Relaxed structures: P42/mnm CrO2(100) on I4/mmm In(001)

5 cells of CrO2(100) on 6 of In(001), with [012] along [120]; the film is strained by +1.5% and +0.7% in the plane and −1.2% along its normal. The learned potential PET-MAD placed the film on the substrate, for up to three pairs of terminations. DFT then relaxed up to 6 Å on each side of the interface, with the rest of the substrate held and the rest of the film rigid, and the same atoms of each slab alone.

The interface (30 Cr, 30 In and 60 O atoms), relaxed in r2SCAN+rVV10:
120
Lattice="3.307 6.614 0 -6.614 6.614 0 0 0 38.4" pbc="T T F"
In -3.306 3.306 7.321
In 0.001 3.306 7.321
In -6.613 6.613 7.321
In -3.306 6.613 7.321
In 0.001 6.613 7.321
In -3.306 9.92 7.321
In -1.652 4.955 9.678
In 1.655 4.955 9.678
In -4.959 8.262 9.678
In -1.652 8.262 9.678
In 1.655 8.262 9.678
In -1.652 11.569 9.678
In 0 0 12.035
In -3.307 3.307 12.035
In 0 3.307 12.035
In -3.307 6.614 12.035
In 0 6.614 12.035
In -3.307 9.921 12.035
In 1.72 8.153 14.321
In 1.537 4.758 14.38
In -1.761 11.675 14.418
In -2.411 8.299 14.52
In -1.839 4.977 14.57
In -5.319 8.181 15.095
In -0.26 9.513 16.223
In 0.13 6.527 16.451
In -0.606 2.71 17.321
In -4.483 10.542 17.437
In -2.691 6.628 17.456
In -5.334 5.405 17.624
O -6.29 7.199 18.212
O -3.51 8.409 18.248
O -1.49 4.371 18.323
O 1.112 5.724 18.252
O -0.797 9.696 18.255
Cr -3.111 4.319 19.392
Cr -0.5 5.68 19.428
Cr 2.097 7.032 19.439
Cr -5.16 8.358 19.397
Cr -2.451 9.629 19.357
O -2.312 5.995 19.933
O -4.27 9.951 19.947
O -1.63 11.286 19.927
O -0.349 2.021 19.995
O 0.365 7.248 20.055
O 2.717 5.881 20.626
O -4.574 7.2 20.636
O -2.589 3.234 20.685
O 0.074 4.54 20.664
O -1.913 8.522 20.652
Cr 1.795 4.413 21.528
Cr -5.491 5.761 21.533
Cr -2.852 7.076 21.528
Cr -0.208 8.387 21.547
Cr -0.863 3.1 21.556
O 0.878 2.938 22.309
O -3.756 5.585 22.292
O -1.126 6.908 22.316
O 1.53 8.238 22.327
O -3.085 10.876 22.293
O -1.449 4.283 22.85
O 1.199 5.606 22.832
O -6.081 6.927 22.836
O -3.44 8.254 22.832
O -0.793 9.573 22.843
Cr -3.165 4.402 23.697
Cr -0.517 5.723 23.695
Cr 2.126 7.042 23.697
Cr -5.147 8.368 23.698
Cr -2.502 9.69 23.695
O -0.25 1.878 24.535
O -2.235 5.846 24.535
O 0.411 7.169 24.535
O -4.219 9.815 24.535
O -1.573 11.138 24.535
O -2.565 3.201 24.993
O 0.08 4.524 24.993
O 2.726 5.846 24.993
O -4.549 7.169 24.993
O -1.904 8.492 24.993
Cr -0.851 3.079 25.852
Cr 1.795 4.402 25.852
Cr -5.481 5.724 25.852
Cr -2.835 7.047 25.852
Cr -0.189 8.37 25.852
O 0.864 2.957 26.711
O -3.766 5.603 26.711
O -1.121 6.925 26.711
O 1.525 8.248 26.711
O -3.105 10.894 26.711
O -1.451 4.28 27.169
O 1.194 5.603 27.169
O -6.081 6.925 27.169
O -3.436 8.248 27.169
O -0.79 9.571 27.169
Cr -3.166 4.402 28.029
Cr -0.52 5.724 28.029
Cr 2.125 7.047 28.029
Cr -5.15 8.37 28.029
Cr -2.504 9.693 28.029
O -0.25 1.878 28.888
O -2.235 5.846 28.888
O 0.411 7.169 28.888
O -4.219 9.815 28.888
O -1.573 11.138 28.888
O -2.565 3.201 29.346
O 0.08 4.524 29.346
O 2.726 5.846 29.346
O -4.549 7.169 29.346
O -1.904 8.492 29.346
Cr -0.851 3.079 30.205
Cr 1.795 4.402 30.205
Cr -5.481 5.724 30.205
Cr -2.835 7.047 30.205
Cr -0.189 8.37 30.205
O 0.864 2.957 31.064
O -3.766 5.603 31.064
O -1.121 6.925 31.064
O 1.525 8.248 31.064
O -3.105 10.894 31.064

The strained slab of P42/mnm CrO2(100) alone (30 Cr and 60 O atoms), relaxed in r2SCAN+rVV10:
90
Lattice="3.307 6.614 0 -6.614 6.614 0 0 0 25.92" pbc="T T F"
O -1.518 4.578 6.644
O 1.128 5.901 6.644
O -6.147 7.224 6.644
O -3.502 8.547 6.643
O -0.856 9.87 6.644
Cr -3.066 4.385 7.562
Cr -0.421 5.708 7.562
Cr 2.225 7.031 7.562
Cr -5.05 8.353 7.561
Cr -2.405 9.676 7.562
O -0.249 2.059 8.291
O -2.233 6.028 8.291
O 0.412 7.351 8.292
O -4.218 9.996 8.291
O -1.572 11.319 8.292
O -2.531 3.301 8.842
O 0.114 4.624 8.842
O 2.76 5.947 8.842
O -4.516 7.27 8.842
O -1.87 8.593 8.842
Cr -0.797 3.139 9.716
Cr 1.849 4.462 9.716
Cr -5.426 5.785 9.716
Cr -2.781 7.108 9.716
Cr -0.135 8.431 9.716
O 0.914 3.027 10.539
O -3.715 5.673 10.539
O -1.07 6.996 10.539
O 1.576 8.319 10.539
O -3.054 10.964 10.539
O -1.397 4.352 11.019
O 1.249 5.675 11.019
O -6.027 6.998 11.019
O -3.381 8.321 11.019
O -0.736 9.644 11.019
Cr -3.101 4.462 11.886
Cr -0.456 5.785 11.886
Cr 2.19 7.107 11.886
Cr -5.085 8.43 11.886
Cr -2.44 9.753 11.886
O -0.19 1.939 12.731
O -2.175 5.908 12.731
O 0.471 7.23 12.731
O -4.159 9.876 12.731
O -1.513 11.199 12.731
O -2.505 3.262 13.189
O 0.14 4.585 13.189
O 2.786 5.908 13.189
O -4.489 7.23 13.189
O -1.844 8.553 13.189
Cr -0.791 3.14 14.048
Cr 1.855 4.463 14.048
Cr -5.421 5.786 14.048
Cr -2.775 7.108 14.048
Cr -0.129 8.431 14.048
O 0.924 3.018 14.907
O -3.706 5.664 14.907
O -1.061 6.987 14.907
O 1.585 8.309 14.907
O -3.045 10.955 14.907
O -1.391 4.341 15.366
O 1.254 5.664 15.366
O -6.021 6.987 15.366
O -3.376 8.309 15.366
O -0.73 9.632 15.366
Cr -3.106 4.463 16.225
Cr -0.46 5.786 16.225
Cr 2.185 7.108 16.225
Cr -5.09 8.431 16.225
Cr -2.444 9.754 16.225
O -0.19 1.939 17.084
O -2.175 5.908 17.084
O 0.471 7.23 17.084
O -4.159 9.876 17.084
O -1.513 11.199 17.084
O -2.505 3.262 17.542
O 0.14 4.585 17.542
O 2.786 5.908 17.542
O -4.489 7.23 17.542
O -1.844 8.553 17.542
Cr -0.791 3.14 18.401
Cr 1.855 4.463 18.401
Cr -5.421 5.786 18.401
Cr -2.775 7.108 18.401
Cr -0.129 8.431 18.401
O 0.924 3.018 19.261
O -3.706 5.664 19.261
O -1.061 6.987 19.261
O 1.585 8.309 19.261
O -3.045 10.955 19.261
